Relaxed surfaces of WTe3Pb (P-1)

Miller indices refer to the conventional cell with roughly a = 6.4 Å, b = 6.8 Å, c = 27.2 Å, alpha = 90.0°, beta = 92.5°, gamma = 90.0°. A slab's termination, or an adsorbate's site, needn't be the most stable one. Unless it was free, the lattice is the bulk crystal's, which may come from another functional.

A (001) slab (8 Pb, 24 Te and 8 W atoms), relaxed in r2SCAN+rVV10:
40
Lattice="6.3899 0 0 0.0003 6.8145 0 0 0 39.0241" pbc="T T F"
Te 1.915 0.001 7.366
Te 1.91 3.407 7.365
Te 5.171 1.703 7.966
Te 5.169 5.112 7.964
W 1.279 1.703 9.354
W 1.277 5.112 9.351
W 3.554 3.408 9.532
W 3.562 6.813 9.532
Te 6.066 0 10.925
Te 6.041 3.409 10.914
Te 2.931 1.699 11.519
Te 2.918 5.115 11.519
Pb 1.362 0.214 14.726
Te 1.406 3.332 14.746
Pb 4.655 3.621 14.724
Te 4.613 6.739 14.739
Pb 4.599 0.168 17.78
Te 4.607 3.348 17.764
Pb 1.418 3.574 17.785
Te 1.41 6.752 17.771
Pb 4.598 3.148 21.239
Pb 1.417 6.553 21.244
Te 1.409 3.374 21.26
Te 4.606 6.784 21.253
Pb 1.362 3.101 24.3
Te 4.61 3.39 24.278
Pb 4.654 6.508 24.299
Te 1.404 6.797 24.285
Te 3.098 1.607 27.505
Te 3.085 5.023 27.505
Te 6.365 3.313 28.11
Te 6.34 6.722 28.099
W 2.462 3.314 29.493
W 2.454 6.723 29.492
W 4.739 1.61 29.673
W 4.737 5.019 29.671
Te 0.847 1.61 31.06
Te 0.845 5.019 31.058
Te 4.106 3.315 31.659
Te 4.102 6.721 31.658

A (100) slab (16 Pb, 48 Te and 16 W atoms), relaxed in r2SCAN+rVV10:
80
Lattice="6.8145 0 0 -0.0927 27.3864 0 0 0 28.0796" pbc="T T F"
Te 3.4 4.463 7.244
Te -0.003 5.117 7.644
Te 1.622 25.101 8.561
Te 5.025 25.109 8.566
Te 3.396 15.299 9.147
W 1.682 3.641 9.218
W 5.113 3.637 9.213
Te 3.31 8.732 9.186
Te 6.721 11.831 9.171
Te 0.002 18.392 9.159
Pb 6.553 15.369 9.319
Pb 0.204 8.81 9.378
Pb 3.579 11.764 9.35
Pb 3.091 18.295 9.361
Te 6.805 1.592 9.519
Te 3.397 1.576 9.557
W 3.324 23.889 10.33
W 6.732 23.886 10.318
Te 1.62 21.83 10.647
Te 5.03 21.829 10.635
Te 1.698 5.645 10.988
Te 5.103 5.644 10.973
W 3.401 3.6 11.447
W -0.007 3.611 11.478
Te -0.085 25.875 12.102
Te 3.323 25.878 12.111
Pb 3.186 15.362 12.239
Pb 6.543 18.447 12.234
Pb 3.579 8.841 12.268
Pb 0.122 11.896 12.265
Te 6.738 8.842 12.427
Te 3.349 11.887 12.407
Te -0.034 15.37 12.37
Te 3.382 18.431 12.384
W 1.619 23.833 12.578
W 5.026 23.832 12.576
Te 1.693 1.97 12.947
Te 5.109 1.969 12.945
Te 3.401 4.844 14.006
Te -0.007 4.87 14.034
Te 6.73 22.167 14.046
Te 3.322 22.193 14.074
Te 1.614 25.068 15.134
Te 5.03 25.068 15.133
W 1.697 3.205 15.503
W 5.104 3.204 15.502
Te 3.341 8.606 15.695
Te 6.757 11.668 15.71
Te 3.373 15.15 15.673
Te -0.015 18.196 15.652
Pb 0.18 8.591 15.846
Pb 3.537 11.675 15.841
Pb 6.601 15.141 15.815
Pb 3.144 18.197 15.811
Te 3.4 1.16 15.969
Te 6.808 1.163 15.977
W 3.322 23.437 16.633
W 6.73 23.426 16.601
Te 1.62 21.394 17.107
Te 5.025 21.392 17.091
Te 1.693 5.208 17.444
Te 5.103 5.208 17.433
W 3.399 3.148 17.75
W -0.009 3.151 17.761
Te 3.325 25.461 18.523
Te -0.082 25.445 18.561
Pb 3.632 8.742 18.719
Pb 3.144 15.273 18.729
Pb 6.519 18.227 18.702
Pb 0.17 11.668 18.76
Te 6.72 8.645 18.921
Te 3.327 11.738 18.933
Te 0.002 15.206 18.909
Te 3.413 18.305 18.894
W 1.61 23.4 18.866
W 5.041 23.397 18.862
Te 1.697 1.928 19.514
Te 5.101 1.936 19.519
Te 6.726 21.921 20.436
Te 3.323 22.574 20.836

A (10-1) slab (16 Pb, 48 Te and 16 W atoms), relaxed in r2SCAN+rVV10:
80
Lattice="6.8145 0 0 -0.0924 28.0369 0 0 0 30.0964" pbc="T T F"
Te -0.005 5.637 7.308
Te 3.401 5.707 7.326
Te 3.413 20.433 9.292
W 1.7 5.077 9.372
W 5.103 5.073 9.37
Pb 6.507 20.312 9.468
Te -0.006 17.342 9.931
Pb 3.155 17.499 10.075
Te -0.005 3.207 10.296
Te 3.401 3.194 10.269
Te 1.62 27.286 10.35
Te 5.023 27.298 10.353
Te 1.704 7.514 10.485
Te 5.1 7.506 10.48
Te 3.28 13.99 10.656
Pb 0.128 13.996 10.848
Te 6.681 10.995 11.332
W -0.003 5.706 11.537
W 3.401 5.684 11.533
Pb 3.571 11.092 11.513
Pb 3.132 21.001 12.275
Te -0.021 21.079 12.379
W -0.083 26.573 12.367
W 3.322 26.574 12.375
Pb 6.605 18.052 12.955
Te 3.37 18.05 13.085
Te 1.616 24.67 13.222
Te 5.031 24.667 13.207
Te 1.696 4.54 13.418
Te 5.11 4.539 13.416
Te 0.005 0.919 13.565
Te 3.413 0.923 13.567
Te 3.403 7.596 13.646
Te -0.004 7.623 13.675
Pb 3.477 14.628 13.684
Te 6.708 14.647 13.826
Pb 0.143 11.58 14.318
Te 3.29 11.655 14.462
W 1.618 27.108 14.559
W 5.023 27.106 14.557
W 1.701 6.415 15.539
W 5.105 6.413 15.537
Te 3.433 21.866 15.634
Pb 6.58 21.941 15.779
Te 0.016 18.875 16.27
Pb 3.246 18.893 16.412
Te 6.727 25.898 16.421
Te -0.004 4.565 16.531
Te 3.402 4.562 16.529
Te 3.32 25.925 16.45
Te 1.706 0.946 16.681
Te 5.12 0.945 16.679
Te 1.692 8.854 16.889
Te 5.108 8.851 16.875
Te 3.353 15.471 17.012
Pb 0.118 15.469 17.142
W -0.008 6.949 17.73
W 3.401 6.947 17.722
Te 6.744 12.442 17.717
Pb 3.591 12.52 17.821
Pb 3.152 22.429 18.584
W -0.088 27.815 18.56
W 3.322 27.837 18.564
Te 0.042 22.526 18.764
Pb 6.595 19.525 19.249
Te 3.444 19.531 19.44
Te 1.623 26.015 19.616
Te 5.019 26.007 19.611
Te 1.7 6.223 19.743
Te 5.104 6.235 19.747
Te 0.006 2.277 19.8
Te 3.415 2.29 19.828
Pb 3.569 16.022 20.022
Te 6.73 16.179 20.165
Pb 0.216 13.209 20.628
W 1.712 0.411 20.726
W 5.116 0.408 20.724
Te 3.31 13.088 20.805
Te 3.322 27.814 22.771
Te -0.086 27.885 22.788

A (101) slab (16 Pb, 48 Te and 16 W atoms), relaxed in r2SCAN+rVV10 with the first 36 atoms held:
80
Lattice="6.8145 0 0 -0.093 28.2068 0 0 0 26.3194" pbc="T T F"
Te 3.315 24.094 10.941
Te 6.722 24.094 10.937
W 1.61 22.012 11.071
W 5.019 22.01 11.069
Te 1.699 3.304 11.171
Te 5.115 3.307 11.159
Pb 3.576 9.743 11.203
Te 6.752 9.731 11.191
W -0.001 1.223 11.305
W 3.408 1.225 11.296
Te 3.376 13.119 12.025
Pb 6.552 13.102 12.03
Te 6.722 20.099 12.249
Te 3.314 20.104 12.276
Te 1.61 27.528 12.495
Te 5.019 27.527 12.493
Te -0.016 16.057 12.746
Pb 3.1 16.083 12.709
Pb 3.623 5.995 13.611
Te 6.739 6.021 13.573
Te 1.611 22.758 13.826
Te 5.02 22.757 13.825
Te 3.409 1.974 14.043
Te 0 1.978 14.07
Pb 0.171 8.976 14.29
Te 3.347 8.958 14.294
W 3.314 20.853 15.023
W 6.724 20.855 15.014
Te -0.029 12.347 15.128
Pb 3.146 12.335 15.117
Te 5.024 18.774 15.148
W 5.112 0.066 15.248
Te 1.607 18.771 15.16
W 1.703 0.068 15.251
Te 3.314 26.191 15.378
Te 6.723 26.19 15.382
Te 6.718 7.597 7.238
Te 1.616 23.969 7.342
Te 5.016 23.971 7.345
Pb 3.612 7.655 7.434
Te 3.408 3.075 7.492
Te 0.002 3.278 7.683
Te 3.319 10.574 8.128
Pb 0.203 10.486 8.21
Te 1.605 20.366 8.833
Te 5.027 20.373 8.82
Te -0.001 13.888 8.947
W 3.313 22.445 8.857
W 6.726 22.455 8.853
Te 6.721 27.772 9.042
W 1.701 1.646 9.092
W 5.112 1.644 9.088
Pb 3.107 13.915 9.058
Te 3.313 27.762 9.075
Te 3.406 16.862 9.734
Pb 6.508 16.772 9.832
Pb 0.162 6.793 10.131
Te 3.326 6.77 10.31
Te 3.397 15.308 16.009
Pb 6.561 15.285 16.188
Pb 0.215 5.306 16.487
Te 3.317 5.216 16.585
W 1.611 20.434 17.231
W 5.021 20.432 17.228
Te 3.316 22.523 17.245
Pb 3.616 8.163 17.261
Te 6.723 22.513 17.278
Te 6.724 8.19 17.373
Te 1.695 1.704 17.499
Te 5.117 1.712 17.487
W 3.316 27.84 17.462
W 6.718 27.829 17.466
Pb 6.52 11.591 18.109
Te 3.404 11.503 18.192
Te 6.721 18.799 18.636
Te 3.315 19.003 18.827
Pb 3.111 14.423 18.885
Te 1.613 26.314 18.975
Te 5.014 26.315 18.978
Te 0.005 14.48 19.082
